Relaxed surfaces of AlGe3Ta4Co4 (P-43m)

Miller indices refer to the conventional cell with roughly a = 5.7 Å. A slab's termination, or an adsorbate's site, needn't be the most stable one. Unless it was free, the lattice is the bulk crystal's, which may come from another functional.

A (111) slab (4 Al, 16 Co, 12 Ge and 16 Ta atoms), relaxed in r2SCAN with the first 24 atoms held:
48
Lattice="8.0328 0 0 4.0164 6.9566 0 0 0 26.3778" pbc="T T F"
Ta 2.008 1.159 10.729
Ta 6.025 1.159 10.729
Ta 4.016 4.638 10.729
Ta 8.033 4.638 10.729
Co 8.033 2.33 11.545
Co 6.034 5.792 11.545
Co 10.031 5.792 11.545
Co 4.016 2.319 11.561
Al 0 0 12.369
Ge 4.016 0 12.369
Ge 2.008 3.478 12.369
Ge 6.025 3.478 12.369
Ta 4.016 2.319 14.009
Ta 8.033 2.319 14.009
Ta 6.025 5.797 14.009
Ta 10.041 5.797 14.009
Co 0 0 14.84
Co 4.016 0.011 14.825
Co 2.018 3.473 14.825
Co 6.015 3.473 14.825
Ge 2.008 1.159 15.648
Ge 6.025 1.159 15.648
Ge 4.016 4.638 15.648
Al 8.033 4.638 15.648
Ta 0 0 7.526
Ta 4.016 0.006 7.528
Ta 2.013 3.475 7.528
Ta 6.02 3.475 7.528
Co 2.001 1.155 8.221
Co 6.032 1.155 8.221
Co 4.016 4.646 8.221
Co 8.033 4.638 8.255
Al 4.016 2.319 9.084
Ge 8.033 2.317 9.087
Ge 6.023 5.798 9.087
Ge 10.043 5.798 9.087
Ta 0 0 17.292
Ta 4.016 0.015 17.29
Ta 2.021 3.471 17.29
Ta 6.012 3.471 17.29
Co 1.995 1.152 18.095
Co 6.038 1.152 18.095
Co 4.016 4.653 18.095
Co 8.033 4.638 18.154
Ge 8.033 2.315 18.67
Ge 6.021 5.799 18.67
Ge 10.044 5.799 18.67
Al 4.016 2.319 18.788

A (100) slab (2 Al, 8 Co, 6 Ge and 8 Ta atoms), relaxed in r2SCAN with the first 12 atoms held:
24
Lattice="5.6801 0 0 0 5.6801 0 0 0 24.8469" pbc="T T F"
Al 0 0 10.29
Ta 2.84 0 10.29
Ta 0 2.84 10.29
Ge 2.84 2.84 10.29
Co 1.427 1.427 11.717
Co 4.253 4.253 11.717
Ta 0 0 13.13
Ge 2.84 0 13.13
Ge 0 2.84 13.13
Ta 2.84 2.84 13.13
Co 4.253 1.427 14.543
Co 1.427 4.253 14.543
Ge 2.84 0 7.39
Ge 0 2.84 7.39
Ta 0 0 7.507
Ta 2.84 2.84 7.496
Co 4.251 1.429 8.843
Co 1.429 4.251 8.843
Ta 2.84 0 15.935
Ta 0 2.84 15.935
Al 0 0 16.049
Ge 2.84 2.84 15.983
Co 1.461 1.461 17.3
Co 4.219 4.219 17.3

A (110) slab (3 Al, 12 Co, 9 Ge and 12 Ta atoms), relaxed in r2SCAN with the first 12 atoms held:
36
Lattice="5.6801 0 0 0 8.0328 0 0 0 24.9506" pbc="T T F"
Ge 0 0 11.466
Ta 2.84 0 11.466
Co 4.253 1.999 11.466
Al 0 4.016 11.466
Ta 2.84 4.016 11.466
Co 4.253 6.034 11.466
Co 1.427 0 13.465
Ta 0 2.008 13.475
Ge 2.84 2.008 13.475
Co 1.427 4.016 13.484
Ta 0 6.025 13.475
Ge 2.84 6.025 13.475
Ta 2.8 0 7.471
Al 5.53 0 7.505
Co 4.176 2.019 7.547
Ta 2.776 4.016 7.495
Ge 5.525 4.016 7.5
Co 4.176 6.014 7.547
Co 1.443 0 9.41
Co 1.449 4.016 9.41
Ge 2.824 2.001 9.485
Ta 5.668 2.014 9.463
Ge 2.824 6.032 9.485
Ta 5.668 6.019 9.463
Al 0.003 0 15.479
Ta 2.825 0 15.488
Co 4.275 2.019 15.509
Ta 2.814 4.016 15.495
Ge 5.667 4.016 15.462
Co 4.275 6.013 15.509
Ta 5.567 2.004 17.432
Co 1.348 4.016 17.416
Ta 5.567 6.029 17.432
Co 1.378 0 17.455
Ge 2.72 2.012 17.473
Ge 2.72 6.02 17.473

A (221) slab (6 Al, 24 Co, 18 Ge and 24 Ta atoms), relaxed in r2SCAN with the first 28 atoms held:
72
Lattice="8.0328 0 0 4.0164 12.0492 0 0 0 26.2601" pbc="T T F"
Ta 4.016 1.339 11.237
Ta 8.033 1.339 11.237
Ge 6.025 7.363 11.237
Ge 10.041 7.363 11.237
Co 1.999 2.671 11.708
Co 6.034 2.671 11.708
Al 4.016 4.016 12.183
Ge 8.033 4.016 12.183
Ta 6.025 10.041 12.183
Ta 10.041 10.041 12.183
Co 4.016 11.389 12.65
Co 8.033 11.383 12.668
Ge 2.008 0.669 13.13
Ge 6.025 0.669 13.13
Ta 4.016 6.694 13.13
Ta 8.033 6.694 13.13
Co 6.034 8.026 13.601
Co 10.031 8.026 13.601
Ta 2.008 3.347 14.077
Ta 6.025 3.347 14.077
Al 4.016 9.372 14.077
Ge 8.033 9.372 14.077
Co 8.033 4.695 14.543
Co 4.016 4.689 14.561
Ta 0 0 15.023
Ta 4.016 0 15.023
Ge 2.008 6.025 15.023
Ge 6.025 6.025 15.023
Ta 8.033 2.567 7.486
Ta 4.016 2.632 7.555
Co 2.004 3.853 7.999
Co 6.029 3.853 7.999
Ge 4.016 5.2 8.407
Al 8.033 5.16 8.419
Ta 6.03 11.353 8.467
Ta 10.036 11.353 8.467
Co 4.016 0.638 8.846
Co 8.033 0.63 8.867
Ta 4.016 8.017 9.343
Ge 1.996 1.952 9.38
Ge 6.037 1.952 9.38
Ta 8.033 8.078 9.366
Co 6.014 9.357 9.78
Co 10.052 9.357 9.78
Ta 2.017 4.673 10.306
Ta 6.016 4.673 10.306
Ge 4.016 10.68 10.285
Al 8.033 10.698 10.294
Co 4.016 6.074 10.713
Co 8.033 6.068 10.7
Co 2.017 1.349 15.501
Co 6.015 1.349 15.501
Ge 4.016 2.657 15.928
Al 8.033 2.664 15.95
Ta 6.032 8.699 15.988
Ta 10.034 8.699 15.988
Co 8.033 10.043 16.448
Co 4.016 10.048 16.511
Ta 4.016 5.272 16.948
Ta 8.033 5.286 16.933
Ge 6.03 11.309 16.862
Ge 10.036 11.309 16.862
Co 6.011 6.616 17.369
Co 10.055 6.616 17.369
Ge 4.016 7.893 17.605
Ta 2 1.834 17.749
Ta 6.033 1.834 17.749
Al 8.033 7.922 17.701
Co 4.016 3.214 18.232
Co 8.033 3.215 18.276
Ge 2.006 4.459 18.562
Ge 6.027 4.459 18.562
